Relaxed structures from a DFT study of an N dangling bond (backed by two Si) near the interface of Si3N4 on the polar faces of Al0.25Ga0.75N

They can include metastable forms and reference structures, such as a clean host or a free molecule. Learned potentials proposed many of the starting structures, and made any amorphous part.

A reaction's end (Al20Ga55H20N146Si50, net moment 1 μB), relaxed in r2SCAN:
291
Lattice="11.4786 0 0 -0.4415 11.4701 0 -0.3003 -0.2072 23.7841" pbc="T T T"
H 7.278 10.311 0.015
N 10.197 1.204 0.47
N 0.042 6.635 0.542
N 9.176 4.412 0.679
N 6.99 1.983 0.779
N 3.831 2.717 0.828
N 0.751 3.524 0.833
N 6.091 5.03 0.769
N 2.125 8.9 0.835
N 10.562 9.683 0.816
N 4.301 11.083 0.767
N 1.635 0.418 0.941
N 3.102 5.807 0.944
N 8.303 7.372 0.918
N 5.243 8.045 0.906
N 7.468 10.424 1
Ga 8.742 2.499 1.236
Al 0.404 1.681 1.348
Ga 10.14 7.859 1.328
Al 9.249 10.971 1.306
Ga 6.535 0.279 1.414
Ga 3.359 0.897 1.43
Ga 5.687 3.191 1.392
Ga 10.953 4.874 1.397
Ga 7.836 5.573 1.445
Al 4.764 6.271 1.448
Ga 1.792 7.051 1.371
Al 0.839 10.19 1.407
Ga 2.579 4.098 1.452
Ga 6.987 8.634 1.539
Ga 3.901 9.335 1.487
N 8.79 2.514 3.248
N 9.227 10.937 3.226
N 0.357 1.755 3.266
N 10.965 4.845 3.309
N 10.102 7.842 3.289
N 0.861 10.075 3.318
N 6.526 0.205 3.364
N 3.49 0.954 3.378
N 5.661 3.32 3.353
N 2.576 4.056 3.401
N 7.825 5.546 3.368
N 4.824 6.328 3.37
N 1.736 7.112 3.369
N 6.947 8.612 3.447
N 3.896 9.32 3.415
Ga 1.683 0.445 3.913
Ga 10.097 1.241 3.936
Ga 6.996 2.012 3.925
Ga 9.202 4.285 3.948
Al 3.042 5.828 3.921
Ga 10.546 9.649 3.924
Ga 3.902 2.753 3.984
Ga 0.805 3.517 3.962
Al 6.087 5.055 3.971
Ga -0.033 6.608 3.988
Ga 8.332 7.342 3.973
Al 5.215 8.078 4.01
Al 2.137 8.855 3.992
Ga 7.455 10.434 3.963
Ga 4.343 11.143 4.028
N 2.998 5.84 5.848
N 1.693 0.457 5.888
N 10.096 1.224 5.89
N 6.986 1.954 5.899
N 3.894 2.747 5.928
N 0.775 3.541 5.918
N 9.252 4.297 5.899
N 6.105 5.039 5.857
N -0.031 6.555 5.94
N 8.335 7.356 5.91
N 5.19 8.125 5.89
N 2.163 8.848 5.895
N 10.535 9.648 5.877
N 7.421 10.452 5.917
N 4.368 11.126 5.982
Al 6.546 0.21 6.528
Ga 8.76 2.495 6.509
Ga 5.668 3.255 6.532
Ga 2.569 4.047 6.522
Al 10.982 4.798 6.52
Ga 7.872 5.553 6.495
Ga 4.773 6.315 6.517
Al 1.721 7.091 6.49
Ga 10.113 7.87 6.528
Ga 6.976 8.64 6.501
Al 3.893 9.362 6.521
Ga 0.831 10.142 6.546
Ga 9.21 10.913 6.537
Ga 3.452 0.96 6.56
Ga 0.384 1.734 6.555
N 6.536 0.209 8.433
N 10.991 4.784 8.417
N 7.825 5.547 8.432
N 1.727 7.087 8.382
N 6.944 8.619 8.446
N 3.922 9.322 8.412
N 3.421 0.995 8.525
N 0.417 1.694 8.528
N 8.756 2.496 8.452
N 5.629 3.277 8.492
N 2.611 3.999 8.486
N 4.825 6.308 8.478
N 10.106 7.904 8.471
N 0.846 10.185 8.52
N 9.212 10.909 8.489
Ga 9.198 4.306 9.027
Ga -0.04 6.596 9.025
Ga 8.314 7.353 9.012
Al 5.221 8.083 9.028
Ga 10.086 1.229 9.107
Ga 6.98 1.992 9.09
Al 3.897 2.749 9.104
Ga 0.84 3.511 9.133
Al 6.106 5.026 9.052
Ga 3.02 5.805 9.095
Ga 2.153 8.85 9.11
Ga 7.428 10.401 9.08
Ga 4.308 11.127 9.063
Al 1.717 0.447 9.168
Ga 10.559 9.687 9.186
N 6.126 4.992 10.948
N -0.019 6.635 10.948
N 8.342 7.373 10.921
N 5.208 8.075 10.916
N 3.901 2.755 11.008
N 9.192 4.306 10.95
N 2.962 5.826 11.049
N 7.432 10.402 11.041
N 4.262 11.039 11.005
N 1.684 0.447 11.095
N 10.066 1.289 11.052
N 7.038 1.973 11.063
N 0.817 3.489 11.135
N 2.179 8.795 11.077
N 10.557 9.747 11.204
Ga 10.963 4.861 11.528
Ga 6.466 0.157 11.583
Al 8.785 2.572 11.578
Ga 5.669 3.22 11.632
Ga 7.86 5.614 11.582
Ga 4.781 6.262 11.562
Ga 10.096 7.894 11.6
Ga 6.981 8.588 11.56
Al 3.926 9.257 11.605
Ga 3.473 0.955 11.713
Al 0.348 1.701 11.654
Al 1.667 7.061 11.677
Ga 2.602 4.04 11.791
Ga 9.132 11.017 11.755
Ga 0.941 10.106 11.864
H 0.217 1.52 13.232
H 3.714 1.108 13.289
N 6.106 -0.003 13.415
N 8.939 2.941 13.385
N 6.974 8.274 13.447
N 10.783 5.199 13.453
N 8.067 5.767 13.498
N 4.993 6.098 13.465
N 9.989 7.815 13.493
N 1.394 7.134 13.55
N 4.054 8.685 13.553
N 5.571 3.126 13.744
N 2.957 4.229 13.686
N 9.034 -0.012 13.798
N 1.563 9.816 13.804
H -0.029 4.532 13.874
Si 9.139 4.561 13.937
H 4.258 9.619 13.948
H 6.544 3.381 13.96
Si 8.392 7.412 14.006
Si 5.484 7.611 14.045
Si -0.219 6.838 14.117
Si 4.558 4.643 14.23
H 0.432 2.661 14.297
Si 2.379 8.335 14.314
Si 5.629 1.329 14.443
H 9.335 10.967 14.355
Si 6.97 11.17 14.478
Si 8.848 1.713 14.562
N 0.529 3.4 15.008
N 7.271 1.372 15.142
Si 2.138 3.916 15.146
Si 0.879 10.594 15.092
N 1.526 0.796 15.339
N 10.662 10.651 15.531
N 9.185 4.32 15.607
N 8.463 7.858 15.712
N 4.665 0.471 15.754
N 10.096 1.837 15.768
N 3.299 2.739 15.778
N 5.687 7.652 15.755
N 6.592 10.174 15.786
N -0.387 6.797 15.869
Si 10.598 3.461 16.038
N 4.697 4.806 15.956
N 2.807 8.05 16.003
Si -0.09 0.814 16.134
Si 3.015 1.125 16.133
H 9.023 5.118 16.207
N 1.944 5.267 16.258
Si 7.035 8.586 16.297
Si 4.37 7.941 16.746
N 1.284 10.027 16.73
Si 9.805 7.596 16.752
Si 5.278 10.873 16.775
H 6.436 2.102 16.929
Si 4.509 3.333 16.895
Si 0.489 5.762 17.014
Si 3.443 5.408 17.061
Si -0.36 10.214 17.155
Si 2.507 9.182 17.445
N 4.245 9.59 17.375
N 11.064 4.221 17.472
N 5.704 2.374 17.59
N 2.646 1.447 17.739
H 6.81 6.053 17.696
N 10.306 8.927 17.793
N -0.149 0.329 17.851
N 9.396 6.448 17.946
N 4.061 6.717 17.95
N 6.864 0.128 18.026
N 7.084 8.771 18.008
N 3.491 4.049 18.093
N 0.603 6.756 18.448
H 8.747 2.149 18.503
Si 7.927 6.001 18.652
Si 7.379 10.366 18.732
Si 2.658 2.747 18.799
Si 10.061 3.897 18.916
Si 5.931 1.283 19.009
N 9.643 2.216 18.981
N 8.353 4.438 19.2
Si 10.563 6.526 19.231
N 2.106 8.861 19.176
Si 10.369 0.695 19.265
N 8.982 10.681 19.359
Si 10.114 9.309 19.495
Si 6.5 8.134 19.574
Si 4.273 6.288 19.675
N 4.985 -0.043 19.803
N 1.281 3.05 19.821
Si 1.605 7.285 19.797
N 10.923 4.994 19.939
N 3.792 2.329 19.997
N 5.428 4.918 20.026
N 2.564 5.881 20.137
N 7.498 6.873 20.105
N 4.892 7.937 20.123
N 6.396 2.488 20.232
N 9.898 7.787 20.176
N 6.641 9.765 20.17
N 2.146 0.346 20.315
Si 7.108 4.056 20.298
N -0.023 9.902 20.446
Si 1.717 10.091 20.402
Si 1.121 4.671 20.472
Si 3.772 0.76 20.637
Si 4.891 3.385 20.613
Si 4.78 9.752 20.649
Si 1.127 1.612 20.889
N 10.99 0.945 20.991
H -0.383 10.717 20.961
Si 8.693 7.387 21.327
N 0.704 7.383 21.42
H 0.167 8.251 21.382
N 3.132 9.9 21.51
Si 7.258 10.106 21.77
N 8.366 0.294 22.009
N 7.349 4.33 22.038
N 0.774 4.84 22.187
N 9.545 6.042 22.221
N 8.202 8.759 22.18
H 7.563 0.841 22.345
N 4.065 0.95 22.322
N 4.51 3.659 22.273
N 5.526 10.159 22.255
Si 9.809 1.264 22.364
N 1.665 2.302 22.386
N 10.108 3.045 22.375
H 5.477 6.152 22.401
Si -0.163 6.253 22.503
Si 8.959 4.414 22.689
Si 5.766 4.76 22.799
Si 4.043 10.838 22.799
Si 3.42 2.421 22.889
Si 0.371 3.356 22.892
H 1.897 8.672 23.597
H 10.208 9.452 23.575
H 7.945 7.321 23.691
H 4.974 7.894 23.669

A reaction's end (Al20Ga55H22N146Si50, net moment 1 μB), relaxed in HSE06:
293
Lattice="11.4786 0 0 -0.4415 11.4701 0 -0.3003 -0.2072 23.7841" pbc="T T T"
H 7.293 10.318 0.02
N 10.2 1.21 0.471
N 0.037 6.642 0.54
N 9.175 4.417 0.679
N 6.993 1.987 0.801
N 3.833 2.724 0.836
N 0.75 3.532 0.84
N 6.089 5.033 0.764
N 2.123 8.907 0.845
N 10.563 9.689 0.828
N 4.306 11.083 0.77
N 8.305 7.379 0.92
N 5.244 8.048 0.915
N 1.637 0.423 0.958
N 3.099 5.813 0.965
N 7.471 10.427 1.006
Ga 8.746 2.504 1.241
Ga 10.139 7.866 1.336
Al 9.252 10.977 1.317
Ga 6.539 0.281 1.422
Ga 3.364 0.901 1.435
Al 0.406 1.686 1.355
Ga 5.689 3.198 1.397
Ga 10.951 4.881 1.397
Ga 7.833 5.579 1.442
Ga 1.787 7.058 1.376
Al 0.839 10.196 1.423
Ga 2.578 4.102 1.46
Al 4.763 6.274 1.454
Ga 6.987 8.637 1.545
Ga 3.901 9.336 1.494
N 9.228 10.941 3.235
N 0.358 1.76 3.272
N 8.793 2.519 3.252
N 10.964 4.851 3.309
N 10.102 7.845 3.295
N 0.862 10.08 3.33
N 6.528 0.208 3.37
N 3.495 0.959 3.382
N 5.662 3.325 3.357
N 2.575 4.058 3.406
N 7.826 5.55 3.366
N 4.827 6.332 3.375
N 1.733 7.116 3.372
N 3.898 9.325 3.42
N 6.949 8.617 3.453
Ga 1.687 0.451 3.914
Ga 10.098 1.246 3.94
Ga 6.999 2.016 3.926
Ga 9.203 4.29 3.95
Al 3.042 5.832 3.919
Ga 10.547 9.651 3.93
Ga 3.904 2.758 3.988
Ga 0.803 3.524 3.964
Al 6.089 5.058 3.974
Ga -0.033 6.611 3.993
Ga 8.33 7.344 3.978
Al 5.216 8.081 4.014
Al 2.139 8.857 3.997
Ga 7.454 10.438 3.969
Ga 4.345 11.146 4.034
N 3 5.842 5.847
N 1.695 0.461 5.889
N 10.098 1.227 5.893
N 6.988 1.958 5.899
N 3.896 2.75 5.93
N 0.775 3.544 5.919
N 9.252 4.3 5.9
N 6.108 5.042 5.86
N -0.031 6.558 5.942
N 8.335 7.359 5.913
N 5.193 8.128 5.893
N 2.165 8.851 5.898
N 10.536 9.651 5.881
N 7.423 10.455 5.92
N 4.369 11.129 5.984
Al 6.548 0.212 6.53
Ga 8.762 2.498 6.51
Ga 5.669 3.257 6.532
Ga 2.57 4.051 6.52
Al 10.983 4.801 6.522
Ga 7.874 5.557 6.497
Ga 4.774 6.319 6.514
Al 1.723 7.092 6.489
Ga 10.113 7.873 6.531
Ga 6.976 8.643 6.503
Al 3.896 9.364 6.521
Ga 0.832 10.146 6.545
Ga 9.212 10.916 6.541
Ga 3.454 0.964 6.562
Ga 0.386 1.737 6.554
N 6.538 0.212 8.435
N 10.992 4.786 8.418
N 7.827 5.549 8.432
N 1.728 7.088 8.379
N 6.947 8.622 8.447
N 3.924 9.324 8.411
N 3.424 0.997 8.524
N 0.418 1.697 8.525
N 8.758 2.498 8.452
N 5.632 3.28 8.491
N 2.612 4.003 8.482
N 4.827 6.31 8.474
N 10.106 7.906 8.472
N 0.847 10.186 8.517
N 9.212 10.911 8.492
Ga 9.199 4.306 9.026
Ga -0.038 6.598 9.023
Ga 8.315 7.354 9.013
Al 5.224 8.084 9.026
Ga 10.089 1.232 9.105
Ga 6.982 1.995 9.089
Al 3.898 2.753 9.102
Ga 0.844 3.512 9.128
Al 6.107 5.028 9.05
Ga 3.022 5.809 9.091
Ga 2.155 8.851 9.103
Ga 7.428 10.404 9.081
Ga 4.311 11.128 9.062
Al 1.718 0.449 9.163
Ga 10.56 9.689 9.186
N 9.195 4.306 10.95
N 6.128 4.993 10.946
N -0.019 6.634 10.946
N 8.343 7.373 10.921
N 5.213 8.075 10.913
N 10.069 1.29 11.048
N 3.903 2.757 11.005
N 2.965 5.83 11.041
N 7.433 10.404 11.044
N 4.266 11.038 11.003
N 1.685 0.445 11.084
N 7.038 1.975 11.061
N 0.821 3.492 11.126
N 2.179 8.794 11.067
N 10.557 9.747 11.202
Ga 10.966 4.859 11.524
Ga 6.467 0.16 11.586
Al 0.354 1.703 11.642
Al 8.788 2.573 11.575
Ga 5.67 3.221 11.626
Ga 7.862 5.613 11.58
Ga 4.783 6.263 11.558
Ga 10.098 7.893 11.599
Ga 6.984 8.588 11.559
Al 3.926 9.253 11.595
Ga 3.473 0.955 11.703
Al 1.667 7.063 11.673
Ga 9.134 11.021 11.75
Ga 2.604 4.047 11.783
Ga 0.944 10.105 11.852
H 0.236 1.518 13.222
H 3.697 1.109 13.284
N 6.112 0.024 13.422
N 8.945 2.94 13.381
N 6.977 8.268 13.444
N 10.789 5.194 13.451
N 8.073 5.759 13.495
N 5.005 6.092 13.458
N 1.389 7.135 13.547
N 9.986 7.805 13.492
N 4.056 8.677 13.543
N 5.571 3.128 13.748
N 2.953 4.253 13.673
N 9.034 0.002 13.798
N 1.564 9.809 13.781
H -0.027 4.529 13.874
Si 9.149 4.559 13.93
H 4.259 9.608 13.938
H 6.539 3.392 13.96
Si 8.391 7.402 14.003
Si 5.488 7.605 14.037
Si -0.222 6.832 14.114
Si 4.55 4.646 14.226
H 0.446 2.659 14.305
Si 2.381 8.332 14.306
H 9.335 10.984 14.358
Si 5.646 1.352 14.453
Si 6.975 11.187 14.479
Si 8.861 1.72 14.565
N 0.543 3.397 15.011
Si 2.145 3.938 15.135
Si 0.868 10.565 15.075
N 7.283 1.382 15.154
N 1.541 0.764 15.338
N 10.649 10.664 15.506
N 9.197 4.311 15.598
N 5.695 7.648 15.745
N 8.458 7.847 15.709
N 4.672 0.493 15.76
N 10.116 1.838 15.766
N 3.308 2.767 15.754
N 6.602 10.18 15.78
N -0.398 6.785 15.865
Si 10.612 3.461 16.035
N 4.687 4.822 15.955
N 2.821 8.043 15.991
Si -0.073 0.809 16.129
Si 3.024 1.16 16.094
H 9.026 5.101 16.204
N 1.937 5.272 16.261
Si 7.034 8.587 16.288
Si 9.795 7.578 16.747
Si 4.375 7.938 16.73
N 1.227 9.92 16.672
Si 5.292 10.876 16.763
H 6.408 2.094 16.931
Si 4.497 3.35 16.892
Si 0.478 5.763 17.013
Si 3.437 5.428 17.055
Si -0.39 10.189 17.121
N 4.262 9.578 17.338
Si 2.508 9.196 17.44
N 11.064 4.225 17.472
N 5.678 2.372 17.591
N 2.567 1.563 17.671
H 6.807 6.054 17.703
N -0.137 0.302 17.84
N 10.269 8.918 17.78
N 9.396 6.433 17.947
N 4.061 6.729 17.949
N 6.846 0.133 18.029
N 7.078 8.779 18.003
N 3.5 4.078 18.102
H 2.35 11.175 18.192
N 0.595 6.759 18.443
H 3.035 10.958 18.431
H 8.77 2.147 18.497
Si 7.927 5.997 18.657
Si 7.371 10.372 18.728
Si 2.658 2.79 18.812
Si 10.066 3.902 18.913
Si 5.913 1.296 19.013
N 9.667 2.217 18.967
N 8.356 4.435 19.208
Si 10.562 6.527 19.232
N 2.109 8.85 19.183
Si 10.384 0.691 19.259
N 8.978 10.688 19.349
Si 10.104 9.311 19.478
Si 6.501 8.137 19.566
Si 4.269 6.292 19.668
N 4.991 -0.042 19.824
N 1.298 3.066 19.849
Si 1.598 7.282 19.788
N 10.927 4.996 19.941
N 3.814 2.308 19.967
N 5.427 4.921 20.036
N 2.56 5.885 20.136
N 7.496 6.873 20.103
N 4.895 7.941 20.121
N 6.396 2.497 20.231
N 9.893 7.792 20.171
N 6.642 9.766 20.169
Si 7.105 4.067 20.302
N 2.141 0.35 20.37
N -0.025 9.908 20.422
Si 1.716 10.087 20.408
Si 1.121 4.688 20.484
Si 4.892 3.382 20.609
Si 3.773 0.754 20.667
Si 4.787 9.748 20.659
Si 1.129 1.622 20.909
H -0.385 10.718 20.941
N 10.992 0.951 20.993
Si 8.689 7.388 21.321
H 0.142 8.238 21.349
N 0.688 7.379 21.404
N 3.142 9.912 21.51
Si 7.265 10.104 21.767
N 8.376 0.287 22.018
N 7.347 4.333 22.04
N 0.769 4.848 22.195
N 9.54 6.044 22.218
N 8.197 8.754 22.179
H 7.573 0.835 22.342
N 4.075 0.959 22.339
N 4.503 3.657 22.266
N 5.534 10.161 22.256
Si 9.815 1.265 22.37
N 1.667 2.313 22.402
N 10.109 3.046 22.384
H 5.466 6.152 22.398
Si -0.174 6.256 22.5
Si 8.957 4.416 22.691
Si 5.76 4.76 22.792
Si 4.053 10.842 22.804
Si 3.419 2.428 22.9
Si 0.367 3.363 22.901
H 1.89 8.687 23.609
H 10.215 9.463 23.59
H 7.953 7.335 23.695
H 4.974 7.89 23.68

A reaction's end (Al20Ga55H22N146Si50, net moment 1 μB), relaxed in HSE06:
293
Lattice="11.4786 0 0 -0.4415 11.4701 0 -0.3003 -0.2072 23.7841" pbc="T T T"
H 7.285 10.327 0.022
N 10.202 1.205 0.475
N 0.043 6.634 0.531
N 9.176 4.412 0.678
N 6.995 1.984 0.802
N 3.836 2.72 0.836
N 0.753 3.527 0.838
N 6.09 5.029 0.76
N 2.126 8.904 0.845
N 10.566 9.685 0.827
N 4.311 11.079 0.777
N 8.308 7.376 0.918
N 5.246 8.044 0.915
N 1.64 0.42 0.958
N 3.102 5.81 0.961
N 7.473 10.425 1.008
Ga 8.747 2.502 1.245
Ga 10.143 7.861 1.332
Al 9.254 10.973 1.319
Ga 6.542 0.279 1.429
Ga 3.367 0.896 1.438
Al 0.409 1.682 1.357
Ga 5.692 3.195 1.399
Ga 10.954 4.877 1.394
Ga 7.834 5.577 1.439
Ga 1.79 7.055 1.373
Al 0.842 10.193 1.423
Ga 2.581 4.099 1.459
Al 4.765 6.271 1.453
Ga 6.99 8.634 1.544
Ga 3.903 9.331 1.497
N 9.23 10.94 3.236
N 0.36 1.76 3.273
N 8.794 2.519 3.253
N 10.965 4.85 3.307
N 10.104 7.844 3.292
N 0.863 10.079 3.33
N 6.53 0.208 3.374
N 3.496 0.958 3.384
N 5.664 3.325 3.357
N 2.577 4.058 3.405
N 7.827 5.55 3.363
N 4.828 6.331 3.373
N 1.734 7.115 3.37
N 3.9 9.324 3.421
N 6.951 8.616 3.451
Ga 1.689 0.45 3.916
Ga 10.1 1.245 3.941
Ga 7.001 2.017 3.929
Ga 9.204 4.29 3.95
Al 3.043 5.832 3.919
Ga 10.548 9.65 3.93
Ga 3.905 2.758 3.989
Ga 0.804 3.524 3.964
Al 6.09 5.059 3.974
Ga -0.032 6.611 3.992
Ga 8.333 7.344 3.976
Al 5.218 8.081 4.014
Al 2.14 8.856 3.997
Ga 7.456 10.437 3.97
Ga 4.347 11.146 4.036
N 3 5.845 5.846
N 1.695 0.463 5.89
N 10.098 1.229 5.894
N 6.989 1.96 5.901
N 3.896 2.753 5.93
N 0.776 3.546 5.919
N 9.253 4.302 5.9
N 6.109 5.044 5.859
N -0.03 6.56 5.941
N 8.337 7.361 5.912
N 5.194 8.13 5.893
N 2.165 8.854 5.898
N 10.536 9.653 5.881
N 7.424 10.456 5.921
N 4.37 11.131 5.985
Al 6.549 0.214 6.531
Ga 8.763 2.501 6.512
Ga 5.67 3.26 6.532
Ga 2.57 4.054 6.521
Al 10.984 4.804 6.523
Ga 7.875 5.56 6.497
Ga 4.774 6.321 6.514
Al 1.723 7.095 6.49
Ga 10.114 7.875 6.533
Ga 6.977 8.645 6.504
Al 3.896 9.366 6.522
Ga 0.833 10.148 6.546
Ga 9.212 10.918 6.543
Ga 3.454 0.966 6.562
Ga 0.387 1.74 6.555
N 6.538 0.217 8.434
N 10.992 4.792 8.418
N 7.827 5.554 8.432
N 1.727 7.095 8.379
N 6.947 8.626 8.447
N 3.924 9.329 8.411
N 3.424 1.002 8.523
N 0.417 1.702 8.525
N 8.758 2.503 8.453
N 5.632 3.284 8.49
N 2.612 4.009 8.482
N 4.826 6.315 8.473
N 10.106 7.911 8.473
N 0.846 10.192 8.518
N 9.212 10.915 8.494
Ga 9.2 4.311 9.027
Al 6.106 5.034 9.05
Ga -0.038 6.604 9.026
Ga 8.314 7.36 9.016
Al 5.223 8.089 9.026
Ga 10.089 1.237 9.106
Ga 6.981 1.999 9.09
Al 3.898 2.759 9.101
Ga 0.844 3.517 9.129
Ga 3.021 5.816 9.091
Ga 2.155 8.857 9.106
Ga 7.427 10.408 9.083
Ga 4.311 11.133 9.061
Al 1.718 0.454 9.164
Ga 10.56 9.694 9.189
N 9.195 4.314 10.95
N 6.126 5 10.944
N -0.019 6.643 10.95
N 8.342 7.381 10.924
N 5.211 8.084 10.912
N 10.069 1.297 11.049
N 3.902 2.765 11.001
N 2.963 5.843 11.039
N 7.428 10.41 11.046
N 4.264 11.047 11.002
N 1.687 0.454 11.085
N 7.037 1.979 11.061
N 0.819 3.498 11.126
N 2.177 8.805 11.07
N 10.555 9.755 11.206
Ga 10.967 4.867 11.524
Ga 6.463 0.165 11.589
Al 0.354 1.709 11.642
Al 8.786 2.58 11.573
Ga 5.668 3.229 11.626
Ga 7.86 5.619 11.579
Ga 4.782 6.273 11.558
Ga 10.096 7.901 11.605
Ga 6.98 8.593 11.565
Al 3.925 9.262 11.599
Ga 3.475 0.965 11.7
Al 1.668 7.075 11.681
Ga 9.129 11.028 11.748
Ga 2.603 4.059 11.78
Ga 0.943 10.117 11.859
H 0.242 1.507 13.223
H 3.719 1.124 13.287
N 6.091 0.018 13.423
N 8.938 2.949 13.379
N 10.795 5.2 13.452
N 8.073 5.765 13.492
N 5.006 6.103 13.455
N 9.981 7.811 13.497
N 6.971 8.275 13.452
N 4.053 8.693 13.54
N 1.386 7.164 13.553
N 5.567 3.137 13.731
N 2.947 4.275 13.659
N 9.012 0.013 13.794
N 1.56 9.841 13.79
H 6.536 3.392 13.948
H -0.02 4.536 13.873
Si 9.15 4.567 13.927
H 4.262 9.623 13.935
Si 8.385 7.406 14.007
Si 5.477 7.616 14.046
Si -0.22 6.843 14.115
Si 4.546 4.653 14.212
H 0.448 2.65 14.3
Si 2.38 8.36 14.324
H 9.309 10.991 14.349
Si 5.606 1.35 14.446
Si 6.955 11.192 14.481
Si 8.831 1.73 14.559
N 0.553 3.384 15.01
N 7.255 1.389 15.147
Si 2.169 3.91 15.124
Si 0.861 10.579 15.091
N 1.519 0.779 15.402
N 10.629 10.662 15.505
N 9.201 4.319 15.594
N 3.353 2.735 15.711
N 8.449 7.837 15.715
N 4.663 0.473 15.777
N 10.088 1.844 15.762
N 5.673 7.659 15.756
N 6.608 10.184 15.789
N 4.693 4.828 15.946
N -0.4 6.783 15.866
Si 10.614 3.463 16.023
N 2.816 8.105 15.998
Si -0.121 0.802 16.114
Si 3.029 1.167 16.124
H 9.037 5.109 16.201
N 1.944 5.259 16.252
Si 7.023 8.583 16.292
Si 9.79 7.569 16.748
Si 4.34 7.944 16.742
N 1.2 9.912 16.68
Si 4.526 3.343 16.836
Si 5.302 10.875 16.78
H 6.395 2.047 16.931
Si 0.489 5.761 17.004
Si 3.435 5.397 17.058
Si -0.411 10.181 17.12
N 4.306 9.577 17.389
N 11.07 4.214 17.465
Si 2.54 9.346 17.511
N 5.667 2.349 17.583
H 6.81 6.051 17.701
N -0.13 0.311 17.849
N 2.565 1.291 17.808
N 10.25 8.916 17.783
N 9.402 6.42 17.948
N 4.052 6.7 17.95
N 6.856 0.136 18.041
H 1.658 0.838 17.968
N 7.087 8.773 18.009
N 3.484 3.994 18.057
H 2.624 11.111 18.123
N 0.597 6.754 18.439
H 8.759 2.136 18.508
Si 7.93 5.991 18.655
Si 7.37 10.364 18.735
Si 2.689 2.717 18.812
Si 10.064 3.893 18.902
Si 5.902 1.283 19.023
N 9.661 2.208 18.97
N 8.359 4.428 19.203
Si 10.57 6.511 19.231
N 2.119 8.854 19.206
Si 10.369 0.685 19.28
N 8.98 10.68 19.353
Si 10.104 9.297 19.485
Si 6.504 8.127 19.567
Si 4.273 6.283 19.665
N 4.993 -0.072 19.826
N 1.322 3.023 19.833
Si 1.606 7.271 19.776
N 10.94 4.973 19.93
N 3.854 2.267 19.952
N 5.424 4.904 20.023
N 2.561 5.86 20.119
N 7.499 6.861 20.104
N 4.898 7.926 20.124
N 6.41 2.486 20.23
N 9.899 7.774 20.171
N 6.648 9.752 20.175
Si 7.11 4.057 20.298
N 2.141 0.324 20.399
N -0.028 9.896 20.429
Si 1.72 10.069 20.43
Si 1.135 4.662 20.466
Si 4.903 3.364 20.609
Si 3.779 0.717 20.671
Si 4.79 9.735 20.661
Si 1.132 1.599 20.924
N 10.991 0.942 21
H -0.39 10.699 20.954
Si 8.695 7.374 21.32
H 0.152 8.222 21.346
N 0.699 7.363 21.396
N 3.15 9.9 21.529
Si 7.27 10.089 21.772
N 8.38 0.275 22.023
N 7.347 4.327 22.036
N 0.778 4.83 22.18
N 9.548 6.028 22.211
N 8.208 8.741 22.18
H 7.573 0.822 22.339
N 4.083 0.948 22.342
N 4.503 3.644 22.26
N 5.541 10.146 22.263
Si 9.813 1.257 22.381
N 1.672 2.303 22.405
N 10.11 3.036 22.386
H 5.458 6.14 22.388
Si -0.164 6.24 22.49
Si 8.959 4.407 22.69
Si 5.76 4.752 22.789
Si 4.062 10.831 22.813
Si 3.425 2.415 22.902
Si 0.37 3.355 22.9
H 1.896 8.686 23.61
H 10.217 9.46 23.589
H 7.955 7.335 23.693
H 4.976 7.89 23.68
